Relaxed point defects in ThLaNi4 (P4/nmm)

Each is one defect in a periodic cell, named by the atoms that it adds and removes. Nearby atoms may have rearranged, and its site needn't be the most stable one. Unless it was free, the lattice is the bulk crystal's, which may come from another functional.

One interstitial H atom (HLa4Ni16Th4), relaxed in PBEsol with the lattice free:
25
Lattice="-3.9132 -3.9132 0.0001 -3.9131 0.0001 13.8471 -0.0003 -0.0002 -27.694" pbc="T T T"
Ni -4.912 -2.975 -17.143
Ni -2.895 -0.957 -17.144
Th -4.851 -1.018 -12.492
Ni -6.808 -2.975 -11.859
Ni -4.71 -2.975 -10.495
Ni -2.894 -1.159 -10.495
Ni -6.808 -2.975 -9.302
La -4.851 -1.018 -8.292
H -6.808 -2.975 -7.764
La -6.808 -2.975 -5.34
Ni -4.851 -1.018 -4.803
Ni -4.79 -2.975 -3.296
Ni -2.894 -1.079 -3.296
Ni -4.851 -1.018 -1.723
Th -6.808 -2.975 -1.352
Th -4.851 -1.018 1.355
Ni -6.808 -2.975 1.625
Ni -4.992 -2.975 3.352
Ni -2.894 -0.877 3.352
Ni -6.808 -2.975 5.05
La -4.851 -1.018 5.555
La -6.808 -2.975 8.323
Ni -4.851 -1.018 9.044
Ni -4.851 -1.018 12.124
Th -6.807 -2.975 12.589
